Relaxed structures from a DFT study of La on W's site at the top of the slip by 1/2[11-1] on (112) in W (Im-3m)

They can include metastable forms and reference structures, such as a clean host or a free molecule. Learned potentials proposed many of the starting structures, and made any amorphous part.

A guest at one site (LaW101), relaxed in r2SCAN with the slip held:
102
Lattice="0 -8.9631 0 8.2331 4.4815 0 0.6495 -2.2408 22.1807" pbc="T T T"
W 0.915 -6.723 0.539
W 3.659 -6.722 0.539
W 0.916 -2.24 0.539
W 3.658 -2.242 0.539
W 6.404 -2.241 0.54
W 6.404 2.241 0.539
W 1.827 -4.482 1.827
W 4.574 -4.482 1.829
W 7.317 -4.481 1.827
W 1.832 0 1.831
W 4.574 0.001 1.83
W 7.319 0 1.829
W 2.745 -6.725 3.119
W 2.745 -2.238 3.119
W 5.487 -2.237 3.113
W 8.234 -2.242 3.115
W 5.488 2.237 3.114
W 8.234 2.241 3.115
W 0.911 -8.963 4.404
W 0.917 -4.482 4.403
W 3.658 -4.482 4.395
W 6.406 -4.482 4.405
W 3.657 0.001 4.423
W 6.406 0 4.409
W 1.83 -6.726 5.695
W 4.579 -6.721 5.695
W 1.829 -2.236 5.695
W 4.579 -2.243 5.695
W 7.313 -2.249 5.681
W 7.314 2.249 5.683
W 2.755 -4.482 6.954
W 5.457 -4.481 6.951
W 8.207 -4.482 6.986
W 2.753 0 6.975
W 5.515 -0.001 6.976
W 8.245 0 6.971
W 0.884 -6.667 8.247
W 0.882 -2.296 8.25
W 3.69 -6.724 8.261
W 3.688 -2.238 8.263
W 6.406 -2.246 8.277
W 6.404 2.244 8.275
W 1.859 -4.481 9.546
W 4.509 -4.48 9.561
W 7.07 -4.484 9.569
W 4.804 -0.001 9.564
W 7.404 -0.001 9.605
La 1.798 -8.961 9.786
W 4.31 -6.69 11.097
W 4.308 -2.27 11.099
W 7.067 -2.236 11.1
W 7.076 2.234 11.1
W 1.542 -6.568 11.18
W 1.548 -2.396 11.183
W 2.492 -4.482 12.408
W 5.235 -4.481 12.389
W 7.967 -4.483 12.423
W 5.216 0.001 12.367
W 7.949 0.001 12.441
W 2.482 -8.964 12.527
W 0.641 -6.709 13.722
W 3.406 -6.718 13.715
W 6.134 -6.723 13.697
W 0.641 -2.254 13.724
W 3.407 -2.245 13.718
W 6.134 -2.24 13.698
W 1.566 -8.963 14.989
W 1.564 -4.482 14.998
W 4.309 -4.482 14.98
W 7.052 -4.481 14.979
W 4.318 0 14.986
W 7.043 -0.001 14.983
W 2.48 -6.722 16.28
W 5.225 -6.72 16.274
W 2.48 -2.241 16.28
W 5.225 -2.243 16.275
W 7.966 -2.243 16.279
W 7.965 2.243 16.279
W 0.647 -8.963 17.571
W 3.396 -8.963 17.562
W 0.647 -4.481 17.566
W 3.397 -4.481 17.566
W 6.137 -4.482 17.563
W 6.139 0 17.564
W 1.566 -6.721 18.856
W 4.309 -6.723 18.854
W 7.052 -6.723 18.856
W 1.565 -2.241 18.855
W 4.309 -2.24 18.854
W 7.052 -2.24 18.856
W 2.481 -8.963 20.144
W 2.479 -4.482 20.141
W 5.223 -4.482 20.142
W 7.968 -4.481 20.142
W 5.223 0 20.143
W 7.967 -0.001 20.142
W 0.649 -6.723 21.432
W 3.395 -6.722 21.432
W 6.138 -6.723 21.43
W 0.65 -2.24 21.433
W 3.394 -2.241 21.433
W 6.138 -2.241 21.432

A guest at one site (LaW101), relaxed in r2SCAN with the slip held:
102
Lattice="0 -8.9631 0 8.2331 4.4815 0 0.6495 -2.2408 22.1807" pbc="T T T"
W 0.916 -6.722 0.54
W 3.66 -6.722 0.536
W 0.914 -2.241 0.538
W 3.66 -2.242 0.538
W 6.401 -2.24 0.537
W 6.404 2.241 0.538
W 1.829 -4.482 1.829
W 4.573 -4.484 1.826
W 7.32 -4.481 1.826
W 1.83 0 1.829
W 4.572 0.003 1.827
W 7.32 -0.001 1.826
W 2.739 -6.722 3.128
W 2.746 -2.241 3.112
W 5.493 -2.241 3.118
W 8.228 -2.241 3.113
W 5.492 2.241 3.119
W 8.234 2.241 3.117
W 0.914 -8.966 4.409
W 0.914 -4.477 4.408
W 3.663 -4.477 4.399
W 6.4 -4.48 4.403
W 3.664 -0.006 4.399
W 6.401 -0.002 4.402
W 1.843 -6.723 5.676
W 4.577 -6.723 5.692
W 1.831 -2.24 5.689
W 4.568 -2.24 5.691
W 7.31 -2.242 5.703
W 7.314 2.242 5.702
W 2.766 -4.459 6.967
W 5.486 -4.478 6.974
W 8.213 -4.514 6.98
W 2.766 -0.023 6.968
W 5.488 -0.004 6.975
W 8.214 0.033 6.977
W 3.742 -6.723 8.252
W 0.901 -2.24 8.274
W 3.671 -2.242 8.265
W 6.327 -2.242 8.304
W 6.385 2.241 8.292
La 0.929 -6.721 8.513
W 7.25 -4.561 9.615
W 4.581 -4.473 9.586
W 1.875 -4.354 9.642
W 1.885 -0.132 9.645
W 4.591 -0.009 9.589
W 7.261 0.084 9.614
W 4.339 -6.721 11.1
W 1.564 -2.245 11.132
W 4.287 -2.24 11.096
W 7.014 -2.237 11.146
W 7.065 2.24 11.14
W 1.583 -6.723 11.228
W 2.482 -8.962 12.414
W 2.483 -4.484 12.414
W 5.222 -4.483 12.391
W 7.967 -4.479 12.395
W 5.221 0.003 12.391
W 7.966 -0.003 12.396
W 0.648 -6.722 13.698
W 3.409 -6.722 13.707
W 6.139 -6.723 13.707
W 0.647 -2.24 13.711
W 3.389 -2.241 13.696
W 6.131 -2.241 13.688
W 1.565 -8.96 14.979
W 1.565 -4.484 14.98
W 4.31 -4.482 14.977
W 7.05 -4.478 14.973
W 4.31 0 14.977
W 7.051 -0.003 14.975
W 2.478 -6.722 16.265
W 5.227 -6.722 16.269
W 2.481 -2.24 16.268
W 5.223 -2.241 16.266
W 7.963 -2.242 16.268
W 7.97 2.242 16.27
W 0.648 -8.962 17.558
W 3.395 -8.962 17.557
W 0.648 -4.482 17.558
W 3.395 -4.482 17.557
W 6.139 -4.482 17.559
W 6.138 0.001 17.558
W 1.565 -6.722 18.848
W 4.307 -6.722 18.848
W 7.053 -6.723 18.848
W 1.565 -2.241 18.846
W 4.309 -2.24 18.847
W 7.053 -2.24 18.849
W 2.478 -8.964 20.137
W 2.479 -4.481 20.138
W 5.223 -4.482 20.137
W 7.969 -4.482 20.138
W 5.222 0 20.138
W 7.968 0 20.137
W 0.65 -6.723 21.428
W 3.393 -6.722 21.427
W 6.139 -6.721 21.427
W 0.649 -2.24 21.428
W 3.393 -2.241 21.427
W 6.139 -2.242 21.427

A guest at one site (LaW101), relaxed in r2SCAN with the slip held:
102
Lattice="0 -8.9631 0 8.2331 4.4815 0 0.6495 -2.2408 22.1807" pbc="T T T"
W 0.916 -6.721 0.534
W 3.659 -6.72 0.538
W 0.916 -2.242 0.535
W 3.66 -2.243 0.538
W 6.402 -2.238 0.535
W 6.403 2.238 0.535
W 1.833 -4.481 1.828
W 4.574 -4.482 1.825
W 7.315 -4.482 1.821
W 1.828 0 1.817
W 4.571 0 1.838
W 7.323 0 1.833
W 2.742 -6.717 3.118
W 2.742 -2.245 3.118
W 5.494 -2.245 3.111
W 8.23 -2.238 3.109
W 5.494 2.245 3.111
W 8.23 2.237 3.11
W 0.882 -8.963 4.373
W 0.92 -4.482 4.422
W 3.665 -4.482 4.408
W 6.403 -4.482 4.403
W 3.674 0.001 4.384
W 6.411 -0.001 4.409
W 1.806 -6.689 5.698
W 4.603 -6.681 5.689
W 1.807 -2.275 5.699
W 4.603 -2.282 5.689
W 7.312 -2.239 5.706
W 7.313 2.24 5.706
W 2.742 -4.481 7.008
W 5.502 -4.481 6.995
W 8.186 -4.482 6.994
W 5.536 0.001 6.999
W 8.216 0 6.989
La 2.75 -0.001 7.06
W 0.872 -6.665 8.346
W 3.688 -6.687 8.33
W 0.871 -2.298 8.346
W 3.691 -2.274 8.333
W 6.416 -2.235 8.309
W 6.416 2.233 8.309
W 1.798 -8.963 9.632
W 1.805 -4.482 9.618
W 4.581 -4.482 9.58
W 7.291 -4.48 9.601
W 7.317 -0.001 9.61
W 4.653 0.001 9.68
W 1.572 -6.715 11.13
W 4.293 -6.697 11.125
W 4.291 -2.267 11.126
W 1.574 -2.249 11.13
W 7.061 -2.238 11.112
W 7.061 2.24 11.111
W 2.486 -8.963 12.395
W 2.47 -4.481 12.412
W 5.224 -4.482 12.393
W 7.964 -4.481 12.389
W 5.226 -0.002 12.391
W 7.971 0.001 12.396
W 0.648 -6.725 13.699
W 3.397 -6.725 13.699
W 6.138 -6.722 13.693
W 0.648 -2.238 13.698
W 3.396 -2.239 13.699
W 6.138 -2.241 13.694
W 1.564 -8.963 14.97
W 1.565 -4.482 14.975
W 4.309 -4.482 14.972
W 7.052 -4.482 14.971
W 4.31 0.001 14.972
W 7.052 0 14.971
W 2.478 -6.722 16.266
W 5.224 -6.722 16.263
W 2.478 -2.241 16.265
W 5.224 -2.241 16.264
W 7.968 -2.241 16.264
W 7.968 2.241 16.264
W 0.648 -8.963 17.554
W 3.394 -8.964 17.553
W 0.649 -4.481 17.554
W 3.394 -4.481 17.555
W 6.139 -4.482 17.553
W 6.139 0 17.554
W 1.564 -6.723 18.845
W 4.309 -6.722 18.845
W 7.052 -6.723 18.845
W 1.566 -2.241 18.845
W 4.309 -2.24 18.843
W 7.052 -2.241 18.846
W 2.479 -8.964 20.135
W 2.48 -4.481 20.135
W 5.223 -4.482 20.135
W 7.968 -4.483 20.134
W 5.223 0.001 20.135
W 7.968 0.001 20.134
W 0.649 -6.722 21.427
W 3.393 -6.722 21.427
W 6.138 -6.723 21.424
W 0.648 -2.24 21.426
W 3.396 -2.241 21.428
W 6.14 -2.241 21.425

A guest at one site (LaW101), relaxed in r2SCAN with the slip held:
102
Lattice="0 -8.9631 0 8.2331 4.4815 0 0.6495 -2.2408 22.1807" pbc="T T T"
La 0.915 -6.723 0.545
W 0.915 -2.24 0.548
W 3.68 -2.241 0.546
W 6.362 -2.24 0.545
W 6.382 2.241 0.55
W 3.7 -6.723 0.551
W 4.581 -4.481 1.856
W 7.285 -4.526 1.878
W 1.855 -4.44 1.865
W 1.856 -0.041 1.867
W 4.581 -0.001 1.856
W 7.286 0.045 1.878
W 2.74 -2.241 3.14
W 5.481 -2.24 3.149
W 2.78 -6.723 3.203
W 8.219 -2.241 3.188
W 5.487 2.241 3.161
W 8.226 2.24 3.157
W 0.917 -4.474 4.45
W 0.916 -8.971 4.45
W 3.664 -4.477 4.454
W 6.397 -4.486 4.453
W 3.663 -0.004 4.455
W 6.397 0.004 4.453
W 1.832 -6.722 5.75
W 4.578 -6.722 5.747
W 1.827 -2.241 5.737
W 4.569 -2.24 5.731
W 7.32 -2.241 5.728
W 7.317 2.241 5.742
W 2.744 -4.481 7.019
W 5.489 -4.478 7.017
W 8.233 -4.483 7.015
W 2.744 -0.001 7.019
W 5.489 -0.003 7.018
W 8.233 0.002 7.014
W 0.912 -6.721 8.309
W 3.662 -6.722 8.313
W 0.916 -2.241 8.311
W 3.66 -2.241 8.311
W 6.402 -2.241 8.313
W 6.404 2.24 8.314
W 1.83 -8.962 9.596
W 1.829 -4.482 9.597
W 4.574 -4.481 9.597
W 7.318 -4.482 9.597
W 4.574 0.001 9.599
W 7.319 -0.002 9.599
W 1.564 -6.723 11.099
W 4.307 -6.722 11.1
W 1.565 -2.239 11.098
W 4.309 -2.241 11.098
W 7.054 -2.242 11.099
W 7.054 2.241 11.099
W 2.48 -8.963 12.382
W 2.479 -4.481 12.384
W 5.223 -4.481 12.384
W 7.969 -4.482 12.385
W 5.222 -0.001 12.384
W 7.967 0.001 12.384
W 0.65 -6.723 13.679
W 3.393 -6.722 13.679
W 6.138 -6.721 13.678
W 0.651 -2.24 13.678
W 3.393 -2.241 13.679
W 6.138 -2.241 13.678
W 1.567 -8.964 14.957
W 1.563 -4.482 14.957
W 4.308 -4.482 14.954
W 7.051 -4.481 14.955
W 4.31 0 14.954
W 7.052 0 14.957
W 2.479 -6.72 16.249
W 5.223 -6.726 16.247
W 2.479 -2.243 16.249
W 5.223 -2.238 16.246
W 7.968 -2.239 16.244
W 7.968 2.24 16.244
W 0.647 -8.963 17.526
W 3.393 -8.963 17.549
W 0.652 -4.482 17.54
W 3.395 -4.481 17.535
W 6.134 -4.482 17.53
W 6.143 0 17.546
W 1.563 -6.715 18.826
W 4.315 -6.718 18.823
W 7.049 -6.726 18.821
W 1.562 -2.247 18.827
W 4.315 -2.246 18.822
W 7.049 -2.237 18.821
W 2.494 -8.963 20.086
W 2.487 -4.482 20.119
W 5.225 -4.482 20.114
W 7.931 -4.481 20.072
W 5.231 0 20.127
W 7.972 0 20.137
W 3.427 -6.677 21.398
W 6.13 -6.723 21.42
W 3.428 -2.286 21.397
W 6.131 -2.24 21.42
W 8.857 -2.2 21.408
W 8.857 2.2 21.41

A guest at one site (LaW101), relaxed in r2SCAN with the slip held:
102
Lattice="0 -8.9631 0 8.2331 4.4815 0 0.6495 -2.2408 22.1807" pbc="T T T"
W 0.94 -6.763 0.573
W 3.667 -6.723 0.562
W 6.371 -2.286 0.584
W 0.94 -2.201 0.571
W 3.667 -2.24 0.562
W 6.37 2.287 0.584
W 1.825 0 1.846
W 1.866 -4.482 1.91
W 4.572 -4.481 1.867
W 7.312 -4.482 1.863
W 4.566 0.001 1.855
W 7.303 -0.001 1.894
W 2.748 -6.727 3.161
W 2.748 -2.236 3.16
W 5.483 -2.245 3.159
W 8.235 -2.249 3.157
W 5.483 2.245 3.16
W 8.235 2.248 3.156
W 0.912 -8.963 4.443
W 6.402 -4.482 4.447
W 3.654 0 4.436
W 6.405 0 4.434
W 0.917 -4.481 4.456
W 3.664 -4.481 4.451
W 1.829 -6.724 5.738
W 4.574 -6.725 5.736
W 1.829 -2.24 5.738
W 4.574 -2.238 5.737
W 7.318 -2.242 5.734
W 7.319 2.243 5.734
W 2.746 -4.481 7.013
W 5.49 -4.482 7.014
W 8.234 -4.482 7.012
W 2.746 0 7.012
W 5.488 0.001 7.014
W 8.229 0 7.012
W 0.915 -6.722 8.309
W 3.659 -6.721 8.31
W 0.914 -2.242 8.31
W 3.66 -2.241 8.309
W 6.404 -2.241 8.309
W 6.403 2.24 8.309
W 1.828 -8.965 9.592
W 1.828 -4.481 9.592
W 4.574 -4.481 9.593
W 7.319 -4.481 9.591
W 4.575 0 9.594
W 7.32 0 9.595
W 1.563 -6.722 11.093
W 4.308 -6.722 11.094
W 1.564 -2.241 11.098
W 4.309 -2.242 11.096
W 7.055 -2.242 11.096
W 7.055 2.243 11.096
W 2.479 -8.962 12.379
W 2.479 -4.482 12.38
W 5.223 -4.482 12.379
W 7.969 -4.48 12.379
W 5.223 -0.001 12.378
W 7.967 -0.001 12.38
W 0.653 -6.722 13.676
W 3.395 -6.723 13.674
W 6.137 -6.722 13.676
W 0.649 -2.24 13.677
W 3.393 -2.241 13.674
W 6.136 -2.241 13.675
W 7.053 -4.483 14.95
W 1.564 -8.965 14.954
W 1.564 -4.48 14.955
W 4.308 -4.484 14.952
W 4.309 0.003 14.952
W 7.053 0.002 14.95
W 2.481 -2.24 16.241
W 5.218 -2.241 16.237
W 7.965 -2.241 16.232
W 7.97 2.241 16.245
W 2.477 -6.722 16.255
W 5.228 -6.722 16.252
W 0.647 -8.97 17.532
W 3.4 -8.968 17.528
W 0.648 -4.474 17.532
W 3.4 -4.477 17.529
W 6.134 -4.486 17.528
W 6.134 0.004 17.527
W 1.579 -6.722 18.794
W 4.317 -6.723 18.833
W 7.057 -6.722 18.843
W 1.571 -2.24 18.825
W 4.311 -2.242 18.821
W 7.017 -2.241 18.779
W 2.513 -9.009 20.104
W 5.215 -4.482 20.126
W 7.942 -4.522 20.117
W 2.512 -4.436 20.104
W 5.216 0.001 20.126
W 7.942 0.041 20.115
La 0.649 -6.722 21.434
W 3.434 -6.722 21.437
W 6.118 -6.722 21.435
W 0.649 -2.241 21.434
W 3.414 -2.241 21.433
W 6.098 -2.241 21.432
